Relaxed structures from a DFT study of the aqueous equilibrium [MoOCl(OH)2(H2O)2] + Cl⁻ + H⁺ ⇌ [MoOCl2(OH)(H2O)2] + H2O

They can include metastable forms and fragments. Learned potentials proposed many of the starting structures.

A dissolved species (2 Cl, 5 H, 1 Mo and 4 O atoms, doublet), relaxed in B3LYP-D4 in a continuum of water:
12
pbc="F F F"
Mo 0.519 0.727 -0.04
Cl -1.639 1.464 -0.749
Cl 2.285 -0.797 0.469
O 1.07 2.101 0.736
O -0.444 -1.327 -0.767
O -0.471 -0.015 1.789
O 1.188 0.891 -1.829
H -1.443 -0.019 1.82
H -1.413 -1.402 -0.76
H -0.183 -0.868 2.159
H 0.645 1.395 -2.459
H -0.114 -2.149 -0.369

A dissolved species (2 Cl, 3 H, 1 Mo and 3 O atoms, doublet), relaxed in B3LYP-D4 in a continuum of water:
9
pbc="F F F"
Mo 0.55 -0.354 -0.108
Cl 0.318 -0.315 -2.456
Cl 2.773 0.385 -0.295
O 0.763 -1.906 0.461
O 0.27 0.936 1.28
O -1.586 -0.246 -0.119
H 1.045 1.396 1.646
H -2.019 0.344 0.526
H -2.115 -0.24 -0.936

A dissolved species (2 Cl, 5 H, 1 Mo and 4 O atoms, doublet), relaxed in B3LYP-D4 in a continuum of water:
12
pbc="F F F"
Mo 0.69 0.36 -0.439
Cl 1.472 -1.791 0.238
Cl -0.867 2.103 -0.93
O -1.373 -0.799 -0.159
O 2.11 1.239 -0.353
O 0.224 0.729 1.685
O 0.6 -0.22 -2.264
H -1.404 -1.537 0.472
H -2.165 -0.267 0.022
H -0.566 1.256 1.902
H 0.233 -0.019 2.308
H 1.046 -1.056 -2.482

A dissolved species (2 Cl, 5 H, 1 Mo and 4 O atoms, doublet), relaxed in B3LYP-D4 in a continuum of water:
12
pbc="F F F"
Mo 0.055 0.962 -0.026
Cl -1.977 0.962 -1.34
Cl -0.987 1.977 1.829
O 0.782 2.297 -0.721
O -1.031 -1.035 0.675
O 0.86 -0.451 -1.467
O 1.394 0.173 1.119
H 1.347 0.344 2.074
H 1.433 -1.15 -1.101
H 0.259 -0.883 -2.098
H -1.695 -1.444 0.098
H -0.439 -1.751 0.96

A dissolved species with 12 outer waters (2 Cl, 29 H, 1 Mo and 16 O atoms, doublet), relaxed in B3LYP-D4 in a continuum of water:
48
pbc="F F F"
Mo 0.745 2.121 -0.686
Cl 0.146 2.962 -2.917
Cl -0.185 4.068 0.341
O 2.347 2.6 -0.762
O -1.484 1.406 -0.841
O 1.075 0.256 -1.607
O 0.64 1.164 1.005
H 0.195 1.556 1.809
H 1.565 -0.468 -1.098
H 0.264 -0.183 -2.026
H -1.59 0.627 -1.433
H -1.99 1.19 -0.018
O -2.737 3.357 2.411
H -2.226 3.812 1.72
H -3.006 2.51 1.985
O -0.849 0.585 -4.974
H -1.649 0.898 -5.424
H -0.531 1.359 -4.469
O 4.426 -1.056 0.94
H 4.014 -0.322 1.465
H 4.731 -1.701 1.597
O 3.135 0.988 2.187
H 2.252 1.035 1.746
H 2.936 0.826 3.121
O -0.515 1.881 3.33
H -1.273 2.476 3.133
H -0.933 1.003 3.463
O -1.077 -3.388 -2.378
H -0.108 -3.574 -2.278
H -1.486 -3.721 -1.565
O -0.11 -1.415 1.139
H 0.133 -0.455 1.032
H -0.733 -1.594 0.417
O 1.626 -3.721 -2.205
H 1.926 -4.584 -1.881
H 1.917 -3.07 -1.52
O -1.758 -0.634 3.17
H -2.106 -1.303 3.777
H -1.16 -1.103 2.537
O 2.176 -1.772 -0.374
H 3.023 -1.58 0.111
H 1.472 -1.839 0.31
O -3.089 0.858 1.301
H -3.937 0.478 1.025
H -2.73 0.256 1.998
O -1.143 -0.693 -2.57
H -1.156 -0.412 -3.514
H -1.181 -1.685 -2.532

A dissolved species with 12 outer waters (2 Cl, 29 H, 1 Mo and 16 O atoms, doublet), relaxed in B3LYP-D4 in a continuum of water:
48
pbc="F F F"
Mo -1.415 1.48 -0.198
Cl -2.594 0.844 -2.21
Cl -3.492 2.034 0.848
O -0.927 3.006 -0.687
O -1.965 -0.773 0.387
O 0.217 0.42 -0.995
O -0.596 1.315 1.548
H -0.066 0.533 1.844
H 0.953 0.041 -0.413
H 0.13 -0.192 -1.793
H -2.47 -1.37 -0.244
H -1.151 -1.257 0.599
O -0.822 -2.205 4.054
H -1.676 -1.879 3.671
H -0.775 -3.141 3.809
O 0.236 -1.113 -3.119
H 0.937 -1.772 -2.996
H 0.6 -0.459 -3.777
O -3.066 -1.104 2.938
H -2.776 -0.935 2.012
H -3.837 -1.685 2.859
O 2.182 -0.544 0.412
H 1.793 -0.722 1.311
H 2.529 -1.386 0.081
O 3.319 2.003 0.065
H 3.044 1.071 0.199
H 2.936 2.233 -0.806
O 1.815 2.32 -2.384
H 1.176 1.773 -1.881
H 1.419 3.205 -2.407
O 0.946 -0.608 2.737
H 0.365 -1.226 3.246
H 1.379 0.008 3.377
O 1.569 2.998 2.004
H 0.747 2.497 1.794
H 2.205 2.715 1.306
O 2.137 1.408 4.169
H 2.015 2.045 3.418
H 3.097 1.316 4.27
O 1.201 0.864 -4.68
H 1.508 1.457 -3.954
H 1.996 0.659 -5.195
O -2.142 -2.424 -3.642
H -1.286 -1.95 -3.51
H -1.894 -3.306 -3.958
O -3.32 -2.414 -1.185
H -3.274 -3.318 -0.838
H -2.905 -2.457 -2.085
